Relaxed structures: Fm-3m PrN(100) on Fm-3m MgS(100)

5 cells of PrN(100) on 5 of MgS(100), with [03-1] along [01-3]; the film is strained by −0.4% and −0.4% in the plane and +0.5% along its normal. The learned potential PET-MAD placed the film on the substrate, for up to three pairs of terminations. DFT then relaxed up to 6 Å on each side of the interface, with the rest of the substrate held and the rest of the film rigid, and the same atoms of each slab alone.

The interface (35 Mg, 45 N, 45 Pr and 35 S atoms), relaxed in r2SCAN+rVV10:
160
Lattice="3.6629 7.3259 0 -7.3259 3.6629 0 0 0 53.76" pbc="T T F"
S -1.833 1.828 7.008
S -5.496 5.491 7.008
S -1.833 5.491 7.008
S 1.83 5.491 7.008
S -1.833 9.153 7.008
Mg -3.666 3.662 7.192
Mg -0.003 3.662 7.192
Mg -3.666 7.325 7.192
Mg -0.003 7.325 7.192
Mg 3.66 7.325 7.192
Mg -1.832 1.831 9.62
Mg -5.495 5.494 9.62
Mg -1.832 5.494 9.62
Mg 1.831 5.494 9.62
Mg -1.832 9.156 9.62
S -3.664 3.66 9.699
S -0.001 3.66 9.699
S -3.664 7.323 9.699
S -0.001 7.323 9.699
S -3.664 10.986 9.699
Mg 0 0 12.264
S -1.832 1.831 12.264
Mg -3.663 3.663 12.264
Mg 0 3.663 12.264
S -5.494 5.494 12.264
S -1.832 5.494 12.264
S 1.831 5.494 12.264
Mg -3.663 7.326 12.264
Mg 0 7.326 12.264
S -1.832 9.157 12.264
S 0 0 14.854
Mg -1.832 1.831 14.854
S -3.663 3.663 14.854
S 0 3.663 14.854
Mg -5.494 5.494 14.854
Mg -1.832 5.494 14.854
Mg 1.831 5.494 14.854
S -3.663 7.326 14.854
S 0 7.326 14.854
Mg -1.832 9.157 14.854
Mg 0 0 17.444
S -1.832 1.831 17.444
Mg -3.663 3.663 17.444
Mg 0 3.663 17.444
S -5.494 5.494 17.444
S -1.832 5.494 17.444
S 1.831 5.494 17.444
Mg -3.663 7.326 17.444
Mg 0 7.326 17.444
S -1.832 9.157 17.444
S -0.006 3.639 20.029
S -7.302 3.656 20.028
S -3.655 3.686 20.029
Mg -5.493 5.495 20.026
S -3.685 7.333 20.03
S 0.002 7.326 19.986
Mg -1.885 1.779 20.096
Mg -1.776 5.548 20.098
Mg 1.78 5.548 20.096
Mg -1.777 9.102 20.098
Mg -0.03 3.624 22.48
Mg -3.631 3.7 22.482
Mg -3.698 7.358 22.483
Mg -3.622 10.959 22.478
S -1.849 1.828 22.749
S -5.492 5.494 22.735
S -1.809 5.499 22.748
S 1.829 5.513 22.748
S -1.826 9.136 22.749
Mg 0.014 7.321 23.499
N 0.025 7.319 25.643
Pr -3.242 2.58 25.892
Pr -0.376 4.717 25.893
Pr -5.474 5.477 25.861
Pr 2.619 6.906 25.892
Pr -2.57 7.702 25.893
N -0.669 2.25 26.049
N -5.038 8.018 26.049
N -5.889 2.96 26.051
N -2.937 5.061 26.052
Pr -0.699 2.168 28.448
N -3.275 2.512 28.377
Pr -5.822 2.924 28.449
N -0.337 4.785 28.377
N 2.551 6.949 28.375
Pr 0.025 7.311 28.439
N -2.501 7.673 28.378
Pr -5.118 8.033 28.449
Pr -2.916 5.127 28.45
N -5.47 5.481 28.479
N -0.707 2.183 31.064
Pr -3.271 2.55 31.064
Pr -0.341 4.747 31.064
N -2.905 5.114 31.064
Pr -5.469 5.48 31.064
Pr 2.59 6.945 31.064
N 0.025 7.311 31.064
Pr -2.539 7.678 31.064
N -5.103 8.044 31.064
N -2.172 10.242 31.064
Pr -0.707 2.183 33.678
N -3.271 2.55 33.678
N -0.341 4.747 33.678
Pr -2.905 5.114 33.678
N -5.469 5.48 33.678
N 2.59 6.945 33.678
Pr 0.025 7.311 33.678
N -2.539 7.678 33.678
Pr -5.103 8.044 33.678
Pr -2.172 10.242 33.678
N -0.707 2.183 36.291
Pr -3.271 2.55 36.291
Pr -0.341 4.747 36.291
N -2.905 5.114 36.291
Pr -5.469 5.48 36.291
Pr 2.59 6.945 36.291
N 0.025 7.311 36.291
Pr -2.539 7.678 36.291
N -5.103 8.044 36.291
N -2.172 10.242 36.291
Pr -0.707 2.183 38.905
N -3.271 2.55 38.905
N -0.341 4.747 38.905
Pr -2.905 5.114 38.905
N -5.469 5.48 38.905
N 2.59 6.945 38.905
Pr 0.025 7.311 38.905
N -2.539 7.678 38.905
Pr -5.103 8.044 38.905
Pr -2.172 10.242 38.905
N -0.707 2.183 41.519
Pr -3.271 2.55 41.519
Pr -0.341 4.747 41.519
N -2.905 5.114 41.519
Pr -5.469 5.48 41.519
Pr 2.59 6.945 41.519
N 0.025 7.311 41.519
Pr -2.539 7.678 41.519
N -5.103 8.044 41.519
N -2.172 10.242 41.519
Pr -0.705 2.183 44.151
N -3.272 2.551 44.243
N -0.341 4.749 44.243
Pr -2.903 5.113 44.151
N -5.47 5.482 44.243
N 2.589 6.947 44.243
Pr 0.028 7.311 44.151
N -2.539 7.679 44.243
Pr -5.1 8.043 44.151
Pr -2.17 10.241 44.151
N -0.703 2.18 46.616
N -2.9 5.11 46.616
N 0.03 7.308 46.616
N -5.098 8.04 46.616
N -2.168 10.238 46.616
Pr -3.27 2.548 46.726
Pr -0.339 4.746 46.726
Pr -5.467 5.479 46.726
Pr 2.591 6.944 46.726
Pr -2.537 7.676 46.726

The strained slab of Fm-3m PrN(100) alone (45 N and 45 Pr atoms), relaxed in r2SCAN+rVV10:
90
Lattice="3.6629 7.3259 0 -7.3259 3.6629 0 0 0 34.56" pbc="T T F"
Pr -3.271 2.547 6.901
Pr -0.34 4.745 6.901
Pr -5.469 5.478 6.901
Pr 2.59 6.943 6.901
Pr -2.538 7.675 6.901
N -0.701 2.184 7.004
N -5.829 2.917 7.004
N -2.899 5.115 7.004
N 0.032 7.312 7.004
N -5.097 8.045 7.005
Pr -0.706 2.181 9.438
N -3.269 2.549 9.378
N -0.339 4.747 9.378
Pr -2.904 5.111 9.438
N -5.467 5.479 9.378
N 2.592 6.945 9.378
Pr 0.026 7.309 9.438
N -2.537 7.677 9.378
Pr -5.102 8.042 9.438
Pr -2.171 10.239 9.438
N -0.705 2.182 12.058
Pr -3.269 2.548 12.058
Pr -0.339 4.746 12.058
N -2.903 5.112 12.058
Pr -5.467 5.479 12.058
Pr 2.591 6.944 12.058
N 0.027 7.31 12.058
Pr -2.537 7.676 12.058
N -5.101 8.043 12.058
N -2.171 10.24 12.058
Pr -0.705 2.182 14.672
N -3.269 2.548 14.672
N -0.339 4.746 14.672
Pr -2.903 5.112 14.672
N -5.467 5.479 14.672
N 2.591 6.944 14.672
Pr 0.027 7.31 14.672
N -2.537 7.676 14.672
Pr -5.101 8.043 14.672
Pr -2.171 10.24 14.672
N -0.705 2.182 17.285
Pr -3.269 2.548 17.285
Pr -0.339 4.746 17.285
N -2.903 5.112 17.285
Pr -5.467 5.479 17.285
Pr 2.591 6.944 17.285
N 0.027 7.31 17.285
Pr -2.537 7.676 17.285
N -5.101 8.043 17.285
N -2.171 10.24 17.285
Pr -0.705 2.182 19.899
N -3.269 2.548 19.899
N -0.339 4.746 19.899
Pr -2.903 5.112 19.899
N -5.467 5.479 19.899
N 2.591 6.944 19.899
Pr 0.027 7.31 19.899
N -2.537 7.676 19.899
Pr -5.101 8.043 19.899
Pr -2.171 10.24 19.899
N -0.705 2.182 22.513
Pr -3.269 2.548 22.513
Pr -0.339 4.746 22.513
N -2.903 5.112 22.513
Pr -5.467 5.479 22.513
Pr 2.591 6.944 22.513
N 0.027 7.31 22.513
Pr -2.537 7.676 22.513
N -5.101 8.043 22.513
N -2.171 10.24 22.513
Pr -0.703 2.181 25.145
Pr -2.901 5.112 25.145
Pr 0.03 7.309 25.145
Pr -5.098 8.042 25.145
Pr -2.168 10.24 25.145
N -3.27 2.55 25.237
N -0.339 4.748 25.237
N -5.468 5.48 25.237
N 2.591 6.946 25.237
N -2.537 7.678 25.237
N -0.701 2.178 27.61
N -2.899 5.109 27.61
N 0.032 7.306 27.61
N -5.096 8.039 27.61
N -2.166 10.237 27.61
Pr -3.268 2.547 27.72
Pr -0.337 4.745 27.72
Pr -5.466 5.478 27.72
Pr 2.593 6.943 27.72
Pr -2.535 7.675 27.72
